Relaxed surfaces of Sr2Mn2OSe2F2 (I4/mmm)

Miller indices refer to the conventional cell with roughly a = 4.1 Å, c = 18.6 Å. A slab's termination, or an adsorbate's site, needn't be the most stable one. Unless it was free, the lattice is the bulk crystal's, which may come from another functional.

A (105) slab (12 F, 12 Mn, 6 O, 12 Se and 12 Sr atoms), relaxed in RPBE with the first 20 atoms held:
54
Lattice="8.3583 0 0 -2.0896 14.3612 0 0 0 24.0019" pbc="T T F"
Mn 2.09 12.841 10.567
Mn 6.269 12.841 10.567
F 0 4.9 11.284
F 4.179 4.9 11.284
Sr 0 2.383 11.66
Sr 4.179 2.383 11.66
Se 0 8.478 12.032
Se 4.179 8.478 12.032
Mn 0 11.321 12.001
O 2.09 11.321 12.001
Mn 4.179 11.321 12.001
O 6.269 11.321 12.001
Se 0 14.164 11.97
Se 4.179 14.164 11.97
Sr 2.09 5.898 12.342
Sr 6.269 5.898 12.342
F 2.09 3.38 12.718
F 6.269 3.38 12.718
Mn 2.09 9.801 13.435
Mn 6.269 9.801 13.435
Mn -0.175 1.832 8.297
F 0.001 8.018 8.438
F 4.172 7.989 8.412
Se 6.244 3.258 8.646
Se 1.995 2.907 8.909
Sr -0.027 5.588 8.948
Sr 4.198 5.6 8.93
O 8.223 0.147 9.216
Se 4.183 11.567 9.177
Se -0.029 11.665 9.183
Mn 2.249 0.15 9.289
Mn 4.111 14.279 9.26
O 4.236 0.119 9.422
Sr 2.083 9.137 9.502
Sr 6.269 9.15 9.496
F 2.097 6.454 9.81
F 6.256 6.538 9.868
F 4.192 1.742 14.133
F -0.008 1.827 14.192
Sr 2.089 13.491 14.505
Sr 6.275 13.504 14.5
O 6.212 8.161 14.58
Mn -0.16 8.13 14.713
Mn 4.247 8.363 14.742
O 2.225 8.133 14.786
Se 0.029 10.977 14.819
Se 4.176 11.074 14.825
Sr 2.117 2.692 15.054
Sr 6.25 2.68 15.072
Se 0.095 5.373 15.093
Se 4.204 5.023 15.356
F 2.088 0.263 15.564
F 6.276 0.292 15.59
Mn 2.264 6.448 15.705

A (105) slab with C added as an adsorbate (1 C, 12 F, 12 Mn, 6 O, 12 Se and 12 Sr atoms, net moment 3 μB), relaxed in RPBE with the first 35 atoms held:
55
Lattice="8.3583 0 0 -2.0896 14.3612 0 0 0 24.0019" pbc="T T F"
Mn -0.175 1.832 7.047
F 0.001 8.018 7.188
F 4.172 7.989 7.162
Se 6.244 3.258 7.396
Se 1.995 2.907 7.659
Sr -0.027 5.588 7.698
Sr 4.198 5.6 7.68
Se 4.183 11.567 7.927
Se -0.029 11.665 7.933
Mn 2.249 0.15 8.039
O 8.223 0.147 7.966
Mn 4.111 14.279 8.01
O 4.236 0.119 8.172
Sr 6.269 9.15 8.246
Sr 2.083 9.137 8.252
F 2.097 6.454 8.56
F 6.256 6.538 8.618
Mn 2.09 12.841 9.317
Mn 6.269 12.841 9.317
F 0 4.9 10.034
F 4.179 4.9 10.034
Sr 0 2.383 10.41
Sr 4.179 2.383 10.41
Se 0 14.164 10.72
Se 4.179 14.164 10.72
Se 0 8.478 10.782
Se 4.179 8.478 10.782
Mn 0 11.321 10.751
O 2.09 11.321 10.751
Mn 4.179 11.321 10.751
O 6.269 11.321 10.751
Sr 2.09 5.898 11.092
Sr 6.269 5.898 11.092
F 2.09 3.38 11.468
F 6.269 3.38 11.468
Mn 6.268 9.906 12.315
Mn 2.091 9.9 12.38
F 4.19 1.897 12.946
F -0.01 1.9 12.962
Sr 2.092 13.687 13.326
Sr 6.266 13.689 13.325
O 6.267 8.346 13.422
Mn -0.076 8.049 13.48
Mn 4.256 8.052 13.478
O 2.088 8.186 13.513
Se -0.002 11.199 13.455
Se 4.179 11.204 13.464
Se 0.033 5.37 13.696
Se 4.149 5.368 13.698
Sr 2.091 2.893 13.837
Sr 6.269 2.886 13.848
F 2.093 0.442 14.344
F 6.265 0.464 14.367
Mn 2.091 6.525 14.562
C 2.092 6.616 16.138

A (105) slab with C added as an adsorbate (1 C, 12 F, 12 Mn, 6 O, 12 Se and 12 Sr atoms), relaxed in RPBE with the first 35 atoms held:
55
Lattice="8.3583 0 0 -2.0896 14.3612 0 0 0 24.0019" pbc="T T F"
Mn -0.175 1.832 7.047
F 0.001 8.018 7.188
F 4.172 7.989 7.162
Se 6.244 3.258 7.396
Se 1.995 2.907 7.659
Sr -0.027 5.588 7.698
Sr 4.198 5.6 7.68
Se 4.183 11.567 7.927
Se -0.029 11.665 7.933
Mn 2.249 0.15 8.039
O 8.223 0.147 7.966
Mn 4.111 14.279 8.01
O 4.236 0.119 8.172
Sr 6.269 9.15 8.246
Sr 2.083 9.137 8.252
F 2.097 6.454 8.56
F 6.256 6.538 8.618
Mn 2.09 12.841 9.317
Mn 6.269 12.841 9.317
F 0 4.9 10.034
F 4.179 4.9 10.034
Sr 0 2.383 10.41
Sr 4.179 2.383 10.41
Se 0 14.164 10.72
Se 4.179 14.164 10.72
Se 0 8.478 10.782
Se 4.179 8.478 10.782
Mn 0 11.321 10.751
O 2.09 11.321 10.751
Mn 4.179 11.321 10.751
O 6.269 11.321 10.751
Sr 2.09 5.898 11.092
Sr 6.269 5.898 11.092
F 2.09 3.38 11.468
F 6.269 3.38 11.468
Mn 2.11 9.943 12.283
Mn 6.246 9.97 12.302
F 0.011 1.809 12.924
F 4.205 1.884 12.943
Sr 2.09 13.601 13.281
Sr 6.28 13.57 13.261
O 6.245 8.341 13.436
Mn -0.114 8.308 13.458
O 1.962 8.321 13.574
Se 0.016 11.144 13.59
Se 4.16 11.132 13.646
Sr 6.337 2.733 13.836
Sr 2.072 2.762 13.821
Mn 4.351 8.439 13.763
Se 4.251 5.114 13.922
Se 0.12 5.312 13.851
F 2.1 0.36 14.336
F 6.283 0.361 14.351
Mn 2.202 6.658 14.422
C 4.045 6.851 14.786

A (105) slab with C added as an adsorbate (1 C, 12 F, 12 Mn, 6 O, 12 Se and 12 Sr atoms), relaxed in RPBE with the first 35 atoms held:
55
Lattice="8.3583 0 0 -2.0896 14.3612 0 0 0 24.0019" pbc="T T F"
Mn -0.175 1.832 7.047
F 0.001 8.018 7.188
F 4.172 7.989 7.162
Se 6.244 3.258 7.396
Se 1.995 2.907 7.659
Sr -0.027 5.588 7.698
Sr 4.198 5.6 7.68
Se 4.183 11.567 7.927
Se -0.029 11.665 7.933
Mn 2.249 0.15 8.039
O 8.223 0.147 7.966
Mn 4.111 14.279 8.01
O 4.236 0.119 8.172
Sr 6.269 9.15 8.246
Sr 2.083 9.137 8.252
F 2.097 6.454 8.56
F 6.256 6.538 8.618
Mn 2.09 12.841 9.317
Mn 6.269 12.841 9.317
F 0 4.9 10.034
F 4.179 4.9 10.034
Sr 0 2.383 10.41
Sr 4.179 2.383 10.41
Se 0 14.164 10.72
Se 4.179 14.164 10.72
Se 0 8.478 10.782
Se 4.179 8.478 10.782
Mn 0 11.321 10.751
O 2.09 11.321 10.751
Mn 4.179 11.321 10.751
O 6.269 11.321 10.751
Sr 2.09 5.898 11.092
Sr 6.269 5.898 11.092
F 2.09 3.38 11.468
F 6.269 3.38 11.468
Mn 2.078 9.932 12.219
Mn 6.391 9.869 12.242
F 4.196 1.711 12.809
F -0.088 1.731 12.959
Sr 6.22 13.488 13.217
O 6.189 8.125 13.273
Sr 2.109 13.482 13.275
Mn -0.233 7.994 13.479
Mn 4.349 8.586 13.474
Se 0.062 10.851 13.637
Se 4.19 11.116 13.6
Sr 2.075 2.39 13.823
Se 0.112 5.383 13.766
O 2.356 8.256 13.752
C 3.059 7.142 13.865
Sr 6.174 2.65 13.971
F 2.059 0.015 14.244
F 6.237 0.21 14.3
Mn 2.547 5.517 14.706
Se 3.918 3.815 15.709

A (105) slab (12 F, 12 Mn, 6 O, 12 Se and 12 Sr atoms), relaxed in RPBE with the first 35 atoms held:
54
Lattice="8.3583 0 0 -2.0896 14.3612 0 0 0 24.0019" pbc="T T F"
Mn -0.175 1.832 7.047
F 0.001 8.018 7.188
F 4.172 7.989 7.162
Se 6.244 3.258 7.396
Se 1.995 2.907 7.659
Sr -0.027 5.588 7.698
Sr 4.198 5.6 7.68
Se 4.183 11.567 7.927
Se -0.029 11.665 7.933
Mn 2.249 0.15 8.039
O 8.223 0.147 7.966
Mn 4.111 14.279 8.01
O 4.236 0.119 8.172
Sr 6.269 9.15 8.246
Sr 2.083 9.137 8.252
F 2.097 6.454 8.56
F 6.256 6.538 8.618
Mn 2.09 12.841 9.317
Mn 6.269 12.841 9.317
F 0 4.9 10.034
F 4.179 4.9 10.034
Sr 0 2.383 10.41
Sr 4.179 2.383 10.41
Se 0 14.164 10.72
Se 4.179 14.164 10.72
Se 0 8.478 10.782
Se 4.179 8.478 10.782
Mn 0 11.321 10.751
O 2.09 11.321 10.751
Mn 4.179 11.321 10.751
O 6.269 11.321 10.751
Sr 2.09 5.898 11.092
Sr 6.269 5.898 11.092
F 2.09 3.38 11.468
F 6.269 3.38 11.468
Mn 2.092 9.994 12.337
Mn 6.268 10.032 12.405
F -0.014 1.858 12.938
F 4.195 1.859 12.928
Sr 2.092 13.633 13.287
Sr 6.266 13.63 13.276
Mn -0.092 8.308 13.433
Mn 4.279 8.3 13.431
O 6.273 8.333 13.422
O 2.091 8.249 13.584
Se 0.024 11.159 13.632
Se 4.154 11.156 13.637
Sr 2.09 2.801 13.813
Sr 6.27 2.8 13.836
Se 0.031 5.293 13.92
Se 4.15 5.297 13.915
F 2.092 0.394 14.348
F 6.267 0.419 14.374
Mn 2.089 6.541 14.455

A (105) slab with O added as an adsorbate (12 F, 12 Mn, 7 O, 12 Se and 12 Sr atoms), relaxed in RPBE with the first 35 atoms held:
55
Lattice="8.3583 0 0 -2.0896 14.3612 0 0 0 24.0019" pbc="T T F"
Mn -0.175 1.832 7.047
F 0.001 8.018 7.188
F 4.172 7.989 7.162
Se 6.244 3.258 7.396
Se 1.995 2.907 7.659
Sr -0.027 5.588 7.698
Sr 4.198 5.6 7.68
Se 4.183 11.567 7.927
Se -0.029 11.665 7.933
Mn 2.249 0.15 8.039
O 8.223 0.147 7.966
Mn 4.111 14.279 8.01
O 4.236 0.119 8.172
Sr 6.269 9.15 8.246
Sr 2.083 9.137 8.252
F 2.097 6.454 8.56
F 6.256 6.538 8.618
Mn 2.09 12.841 9.317
Mn 6.269 12.841 9.317
F 0 4.9 10.034
F 4.179 4.9 10.034
Sr 0 2.383 10.41
Sr 4.179 2.383 10.41
Se 0 14.164 10.72
Se 4.179 14.164 10.72
Se 0 8.478 10.782
Se 4.179 8.478 10.782
Mn 0 11.321 10.751
O 2.09 11.321 10.751
Mn 4.179 11.321 10.751
O 6.269 11.321 10.751
Sr 2.09 5.898 11.092
Sr 6.269 5.898 11.092
F 2.09 3.38 11.468
F 6.269 3.38 11.468
Mn 2.056 9.862 12.171
Mn 6.29 10.057 12.399
F 4.197 1.705 12.896
F -0.009 1.894 12.952
O 2.19 8.181 13.294
O 6.186 8.306 13.336
Sr 2.082 13.557 13.279
Sr 6.276 13.61 13.293
Mn -0.172 8.159 13.423
Mn 4.265 8.451 13.504
Se 0.053 11.047 13.615
Se 4.158 11.154 13.565
Sr 6.239 2.715 13.829
Sr 2.126 2.761 13.807
Se 4.211 4.964 13.763
Se 0.338 5.577 13.975
F 2.072 0.321 14.331
F 6.295 0.335 14.363
Mn 2.6 6.704 14.491
O 3.903 7.758 15.161

A (105) slab (16 F, 16 Mn, 8 O, 16 Se and 16 Sr atoms), relaxed in r2SCAN with the first 30 atoms held:
72
Lattice="8.2614 0 0 -2.0653 14.0153 0 0 0 26.5709" pbc="T T F"
Sr 0 2.265 11.565
Sr 4.131 2.265 11.565
Se 0 8.171 11.892
Se 4.131 8.171 11.892
Mn 0 10.972 11.889
O 2.065 10.972 11.889
Mn 4.131 10.972 11.889
O 6.196 10.972 11.889
Se 0 13.772 11.886
Se 4.131 13.772 11.886
Sr 2.065 5.663 12.213
Sr 6.196 5.663 12.213
F 2.065 3.203 12.587
F 6.196 3.203 12.587
Mn 2.065 9.45 13.285
Mn 6.196 9.45 13.285
F 0 1.681 13.984
F 4.131 1.681 13.984
Sr 2.065 13.237 14.358
Sr 6.196 13.237 14.358
Se 0 5.128 14.685
Se 4.131 5.128 14.685
Mn 0 7.928 14.682
O 2.065 7.928 14.682
Mn 4.131 7.928 14.682
O 6.196 7.928 14.682
Se 0 10.729 14.679
Se 4.131 10.729 14.679
Sr 2.065 2.619 15.006
Sr 6.196 2.619 15.006
Mn 0 1.779 8.2
F 0.003 7.738 8.419
F 4.128 7.716 8.403
Se 2.056 2.93 8.81
Se 6.206 2.931 8.808
Sr 0.001 5.39 8.935
Sr 4.13 5.365 8.885
Se -0.018 11.244 9.08
Se 4.149 11.241 9.08
O -0.002 0.131 9.174
Mn 2.165 0.082 9.249
Mn 6.097 0.085 9.247
O 4.132 0.082 9.356
Sr 2.068 8.806 9.426
Sr 6.193 8.804 9.426
F 2.08 6.278 9.751
F 6.181 6.277 9.751
Mn 2.065 12.367 10.336
Mn 6.197 12.393 10.359
F -0.001 4.734 11.217
F 4.132 4.71 11.167
F 2.067 0.151 15.354
F 6.195 0.174 15.404
Mn 2.065 6.507 16.212
Mn 6.196 6.533 16.234
F 2.08 12.623 16.82
F 6.181 12.622 16.82
Sr 2.068 10.096 17.145
Sr 6.193 10.094 17.145
O 6.195 4.802 17.215
Mn -0.099 4.802 17.322
Mn 4.229 4.8 17.324
O 2.067 4.754 17.397
Se 0.018 7.656 17.491
Se 4.113 7.659 17.491
Sr -0.001 13.51 17.636
Sr 4.131 13.535 17.686
Se 0.01 1.954 17.761
Se 4.121 1.954 17.763
F -0.003 11.162 18.152
F 4.133 11.183 18.168
Mn 2.065 3.106 18.371

A (103) slab (6 F, 6 Mn, 3 O, 6 Se and 6 Sr atoms), relaxed in r2SCAN with the first 9 atoms held:
27
Lattice="4.1307 0 0 -2.0653 11.3216 0 0 0 25.078" pbc="T T F"
Mn 0 9.061 11.157
O 2.065 9.061 11.157
Se 0 6.348 11.851
F 0 2.835 12.021
Sr 2.065 3.996 12.781
Mn 2.065 7.931 12.886
Sr 0 0.544 12.991
F 2.065 1.705 13.75
Se 0 9.514 13.921
Mn 2.065 0.03 8.008
O 0 0.385 8.059
Se 0 8.725 8.362
F 0 5.009 8.611
Sr 2.065 6.218 9.322
Mn 2.065 10.108 9.368
Sr 0 2.681 9.57
F 2.065 3.873 10.197
Se 2.065 0.492 10.611
O 2.065 6.647 14.476
Mn 0 6.813 14.666
F 0 0.564 15.536
Se 0 4.023 15.572
Sr 2.065 1.691 16.12
Mn 2.065 5.808 16.342
Sr 2.065 9.591 16.522
F 0 10.863 17.22
Se 0 7.235 17.271

A (107) slab (20 F, 20 Mn, 10 O, 20 Se and 20 Sr atoms), relaxed in r2SCAN:
90
Lattice="8.2614 0 0 -2.0653 17.286 0 0 0 26.7216" pbc="T T F"
Mn 0 1.803 8.206
F 2.066 10.058 8.207
F 6.194 10.061 8.233
Se 0 14.612 8.405
Se 4.131 14.607 8.403
Sr 2.063 12.263 8.774
Sr 6.198 12.27 8.79
Se 2.072 2.813 8.927
Se 6.19 2.807 8.947
O -0.003 0.081 9.048
Mn 6.104 0.045 9.088
Mn 2.159 0.058 9.099
F -0.006 7.567 9.178
F 4.136 7.552 9.157
O 4.133 0.068 9.353
Sr 4.136 5.196 9.384
Sr -0.006 5.215 9.453
Mn 2.065 15.46 9.887
Mn 6.198 15.495 9.922
Sr 2.069 8.586 10.023
Sr 6.191 8.589 10.049
F 2.082 5.986 10.345
F 6.179 5.987 10.371
Se 0.011 11.067 10.74
Se 4.12 11.068 10.738
O 6.197 13.738 11.056
O 2.065 13.772 11.093
Mn 4.134 13.881 11.244
Mn -0.002 13.893 11.256
Sr 4.148 1.696 11.532
F 4.14 4.224 11.546
F -0.011 4.264 11.623
Sr -0.024 1.778 11.707
Se -0.075 16.567 11.703
Se 4.202 16.555 11.696
Mn 2.063 12.144 12.396
Mn 6.199 12.148 12.399
F 2.088 2.552 12.673
F 6.172 2.58 12.748
Sr 2.084 5.069 12.717
Sr 6.176 5.076 12.762
Se 0.005 7.57 12.795
Se 4.126 7.573 12.796
O 6.195 10.371 13.348
Mn 0 10.376 13.361
O 2.066 10.382 13.374
Mn 4.131 10.376 13.361
Se -0.005 13.183 13.927
Se 4.136 13.179 13.926
F -0.023 0.915 14.049
F 4.155 0.887 13.973
Sr 2.086 15.677 13.96
Sr 6.177 15.684 14.004
Mn 2.062 8.605 14.323
Mn 6.199 8.609 14.326
Sr 2.09 1.689 15.015
Se 0.075 4.186 15.018
Se 4.059 4.198 15.026
F 0.011 16.489 15.098
Sr 6.179 1.771 15.189
F 4.122 16.529 15.176
Mn 0.002 6.86 15.466
Mn 4.128 6.872 15.477
O 6.196 6.981 15.628
O 2.065 7.015 15.666
Se -0.011 9.686 15.982
Se 4.141 9.685 15.984
F 2.083 14.766 16.35
F 6.18 14.767 16.377
Sr 2.07 12.164 16.673
Sr 6.192 12.167 16.698
Mn 2.063 5.258 16.8
Mn 6.196 5.293 16.834
Sr 0.006 15.538 17.269
Sr 4.125 15.557 17.337
O 6.194 3.398 17.369
F 0.006 13.186 17.544
Mn -0.093 3.408 17.623
Mn 4.223 3.422 17.634
F 4.126 13.201 17.565
O 2.068 3.386 17.673
Se -0.007 0.654 17.794
Se 4.137 0.66 17.774
Sr 2.063 8.483 17.932
Sr 6.198 8.49 17.948
Se 0 6.141 18.316
Se 4.13 6.146 18.319
Mn 2.065 1.664 18.516
F 2.067 10.691 18.488
F 6.195 10.694 18.515

A (102) slab (12 F, 12 Mn, 6 O, 12 Se and 12 Sr atoms), relaxed in r2SCAN:
54
Lattice="4.1307 0 0 0 20.6737 0 0 0 26.3779" pbc="T T F"
Se 0 6.905 7.854
Sr 2.065 12.555 8.151
F 0 13.699 8.37
F 0 3.292 8.464
Mn 2.065 8.461 8.521
Mn 2.065 19.14 8.744
O 0 19.505 8.735
Sr 2.065 4.62 8.929
Se 0 10.364 8.939
Se 2.065 16.623 9.447
Sr 0 1.238 9.847
F 2.065 2.523 10.241
Mn 0 7.765 10.341
Mn 0 18.121 10.278
F 2.065 13.077 10.402
O 2.065 8.073 10.526
Sr 0 14.41 10.862
Se 2.065 19.955 11.273
Se 0 5.292 11.473
Sr 2.065 10.863 11.704
F 0 1.85 12.219
F 0 12.191 12.197
O 0 17.29 12.185
Mn 2.065 17.375 12.207
Mn 2.065 7.089 12.309
Sr 2.065 3.113 12.721
Se 0 8.776 13.091
Se 2.065 14.807 13.287
Sr 0 20.47 13.656
Mn 0 16.493 14.069
F 2.065 1.059 14.159
Mn 0 6.208 14.171
O 2.065 6.292 14.193
F 2.065 11.391 14.181
Sr 0 12.719 14.674
Se 2.065 18.291 14.905
Se 0 3.628 15.105
Sr 2.065 9.173 15.516
O 0 15.51 15.852
F 0 10.506 15.976
Mn 2.065 15.818 16.037
F 0 0.386 16.137
Mn 2.065 5.461 16.1
Sr 2.065 1.671 16.531
Se 0 6.959 16.931
Se 2.065 13.218 17.439
Sr 0 18.962 17.449
O 2.065 4.078 17.643
Mn 0 4.443 17.634
Mn 0 15.122 17.857
F 2.065 20.291 17.914
F 2.065 9.884 18.008
Sr 0 11.028 18.227
Se 2.065 16.678 18.524

A (103) slab (12 F, 12 Mn, 6 O, 12 Se and 12 Sr atoms), relaxed in r2SCAN with the first 22 atoms held:
54
Lattice="4.1307 0 0 0 22.6432 0 0 0 25.7716" pbc="T T F"
Mn 0 9.061 11.157
O 2.065 9.061 11.157
O 0 20.383 11.157
Mn 2.065 20.383 11.157
Se 0 6.348 11.851
Se 2.065 17.669 11.851
F 0 2.835 12.021
F 2.065 14.157 12.021
Sr 2.065 3.996 12.781
Sr 0 15.318 12.781
Mn 2.065 7.931 12.886
Mn 0 19.252 12.886
Sr 0 0.544 12.991
Sr 2.065 11.865 12.991
F 2.065 1.705 13.75
F 0 13.026 13.75
Se 0 9.514 13.921
Se 2.065 20.835 13.921
Mn 0 6.8 14.614
O 2.065 6.8 14.614
O 0 18.122 14.614
Mn 2.065 18.122 14.614
Mn 2.065 0.035 7.986
O 0 0.38 8.04
Se 2.065 20.051 8.357
Se 0 8.591 8.461
F 0 4.925 8.581
F 2.065 16.407 8.618
Sr 2.065 6.183 9.256
Mn 2.065 9.954 9.344
Sr 0 17.668 9.32
Mn 0 21.471 9.386
Sr 0 2.681 9.576
Sr 2.065 14.182 9.652
F 2.065 3.857 10.197
Se 0 11.827 10.247
F 0 15.315 10.245
Se 2.065 0.474 10.595
Se 0 4.066 15.177
F 2.065 11.868 15.526
Se 2.065 15.356 15.524
F 0 0.682 15.574
Sr 0 13.001 16.12
Sr 2.065 1.859 16.195
Mn 2.065 5.712 16.385
Mn 0 17.229 16.427
Sr 2.065 9.515 16.452
Sr 0 21 16.515
F 0 10.776 17.153
F 2.065 22.258 17.191
Se 2.065 18.592 17.311
Se 0 7.132 17.415
O 2.065 4.16 17.732
Mn 0 4.505 17.786

A (001) slab (8 F, 8 Mn, 4 O, 8 Se and 8 Sr atoms), relaxed in r2SCAN with the first 18 atoms held:
36
Lattice="5.8417 0 0 0 5.8417 0 0 0 34.3513" pbc="T T F"
O 2.921 0 13.825
Mn 1.46 1.46 13.825
Mn 4.381 1.46 13.825
O 0 2.921 13.825
Mn 1.46 4.381 13.825
Mn 4.381 4.381 13.825
Se 0 0 15.716
Se 2.921 2.921 15.716
Sr 2.921 0 17.176
Sr 0 2.921 17.176
F 1.46 1.46 18.563
F 4.381 1.46 18.563
F 1.46 4.381 18.563
F 4.381 4.381 18.563
Sr 0 0 19.95
Sr 2.921 2.921 19.95
Se 2.921 0 21.41
Se 0 2.921 21.41
Sr 0 0 8.052
F 1.429 1.429 9.082
F 4.413 1.429 9.082
F 1.429 4.413 9.082
F 4.413 4.413 9.082
Sr 2.921 0 10.443
Sr 0 2.921 10.443
Se 0 0 11.941
Se 2.921 2.921 11.963
O 0 0 23.043
Mn 1.429 1.429 23.289
Mn 4.413 1.429 23.289
Mn 1.429 4.413 23.289
Mn 4.413 4.413 23.289
O 2.921 2.921 23.451
Se 2.921 0 25.182
Se 0 2.921 25.182
Sr 2.921 2.921 25.948

A (001) slab (4 F, 4 Mn, 2 O, 4 Se and 4 Sr atoms), relaxed in r2SCAN:
18
Lattice="4.1307 0 0 0 4.1307 0 0 0 34.3513" pbc="T T F"
F 0 2.065 7.96
Sr 0 0 9.073
Se 2.065 2.065 10.533
O 0 0 12.414
Mn 0 2.065 12.385
Mn 2.065 0 12.463
Se 2.065 2.065 14.324
Sr 0 0 15.788
F 2.065 0 17.174
F 0 2.065 17.178
Sr 2.065 2.065 18.563
Se 0 0 20.027
Mn 0 2.065 21.889
O 2.065 2.065 21.937
Mn 2.065 0 21.966
Se 0 0 23.818
Sr 2.065 2.065 25.279
F 2.065 0 26.392

A (103) slab (10 F, 10 Mn, 5 O, 10 Se and 10 Sr atoms), relaxed in r2SCAN with the first 18 atoms held:
45
Lattice="4.1307 0 0 -2.0653 11.3216 0 0 0 31.9924" pbc="T T F"
Sr 2.065 3.996 12.781
Mn 2.065 7.931 12.886
Sr 0 0.544 12.991
F 2.065 1.705 13.75
Se 0 9.514 13.921
Mn 0 6.8 14.614
O 2.065 6.8 14.614
Se 0 4.087 15.308
F 0 0.574 15.479
Sr 2.065 1.736 16.238
Mn 2.065 5.67 16.343
Sr 2.065 9.605 16.448
F 0 10.766 17.207
Se 0 7.253 17.378
Mn 0 4.54 18.072
O 2.065 4.54 18.072
Se 0 1.827 18.765
F 2.065 9.635 18.936
Mn 2.065 0.02 7.995
O 0 0.37 8.044
Se 0 8.714 8.37
F 0 5 8.579
Sr 2.065 6.201 9.28
Mn 2.065 10.121 9.383
Sr 0 2.677 9.57
F 2.065 3.872 10.17
Se 2.065 0.487 10.592
Mn 0 9.045 11.127
O 2.065 9.067 11.178
Se 0 6.329 11.807
F 0 2.861 12.02
Sr 0 10.853 19.749
Mn 2.065 3.356 19.773
Sr 2.065 7.303 19.832
F 0 8.483 20.597
Se 0 4.974 20.853
O 2.065 2.07 21.371
Mn 0 2.292 21.581
F 2.065 7.338 22.388
Se 2.065 10.803 22.509
Sr 0 8.462 22.973
Mn 2.065 1.265 23.256
Sr 2.065 5.067 23.426
F 0 6.339 24.116
Se 0 2.707 24.174

A (105) slab (24 F, 24 Mn, 12 O, 24 Se and 24 Sr atoms), relaxed in r2SCAN with the first 38 atoms held:
108
Lattice="8.2614 0 0 -2.0653 14.0153 0 0 0 32.1564" pbc="T T F"
Mn 2.065 9.45 13.285
Mn 6.196 9.45 13.285
F 0 1.681 13.984
F 4.131 1.681 13.984
Sr 2.065 13.237 14.358
Sr 6.196 13.237 14.358
Se 0 5.128 14.685
Se 4.131 5.128 14.685
Mn 0 7.928 14.682
O 2.065 7.928 14.682
Mn 4.131 7.928 14.682
O 6.196 7.928 14.682
Se 0 10.729 14.679
Se 4.131 10.729 14.679
Sr 2.065 2.619 15.006
Sr 6.196 2.619 15.006
F 2.065 0.16 15.38
F 6.196 0.16 15.38
Mn 2.065 6.406 16.078
Mn 6.196 6.406 16.078
F 2.065 12.653 16.776
F 6.196 12.653 16.776
Sr 2.065 10.193 17.151
Sr 6.196 10.193 17.151
Se 0 2.084 17.477
Se 4.131 2.084 17.477
Mn 0 4.885 17.475
O 2.065 4.885 17.475
Mn 4.131 4.885 17.475
O 6.196 4.885 17.475
Se 0 7.685 17.472
Se 4.131 7.685 17.472
Sr 0 13.591 17.799
Sr 4.131 13.591 17.799
F 0 11.131 18.173
F 4.131 11.131 18.173
Mn 2.065 3.363 18.871
Mn 6.196 3.363 18.871
Mn -0.001 1.776 8.21
F -0.001 7.735 8.469
F 4.13 7.717 8.455
Se 2.06 2.906 8.811
Se 6.2 2.911 8.807
Sr -0.003 5.383 9.011
Sr 4.133 5.358 8.954
Se -0.007 11.274 9.047
Se 4.138 11.27 9.048
O -0.001 0.132 9.196
Mn 2.155 0.103 9.297
Mn 6.108 0.102 9.297
O 4.133 0.135 9.49
Sr 2.068 8.787 9.468
Sr 6.193 8.801 9.491
F 2.081 6.26 9.801
F 6.18 6.265 9.809
Mn 2.065 12.341 10.312
Mn 6.198 12.389 10.35
F 4.131 4.656 11.209
F -0.001 4.713 11.281
Sr 4.131 2.118 11.477
Sr 0 2.234 11.615
O 6.196 10.839 11.786
O 2.066 10.88 11.818
Mn 0 10.98 11.801
Mn 4.131 10.987 11.805
Se 0.007 8.111 11.891
Se 4.124 8.112 11.893
Se -0.068 13.743 11.949
Se 4.199 13.744 11.951
Sr 2.084 5.654 12.293
Sr 6.177 5.656 12.295
F 2.084 3.176 12.551
F 6.177 3.177 12.551
F 2.084 9.636 19.605
F 6.177 9.637 19.605
Sr 2.084 7.157 19.862
Sr 6.178 7.159 19.863
Se 1.997 13.084 20.206
Se 6.264 13.085 20.208
O 6.195 1.932 20.338
Se -0.007 4.701 20.265
Se 4.137 4.701 20.263
Mn 0 1.833 20.355
Mn 4.13 1.825 20.352
O 2.066 1.974 20.371
Sr 0 10.578 20.542
Sr 4.13 10.694 20.679
F 0.001 8.1 20.876
F 4.131 8.157 20.947
Mn 2.064 0.424 21.807
Mn 6.197 0.472 21.845
F 2.082 6.548 22.348
F 6.181 6.553 22.355
Sr 2.068 4.012 22.666
Sr 6.193 4.026 22.688
O 4.128 12.678 22.666
Mn 2.154 12.711 22.859
Mn 6.106 12.71 22.859
O 0.001 12.681 22.961
Se 0.007 1.539 23.11
Se 4.123 1.543 23.108
Sr 0.003 7.43 23.145
Sr 4.129 7.455 23.203
Se 2.061 9.902 23.349
Se 6.201 9.906 23.345
F 0.001 5.078 23.688
F 4.131 5.096 23.701
Mn 0.001 11.037 23.946
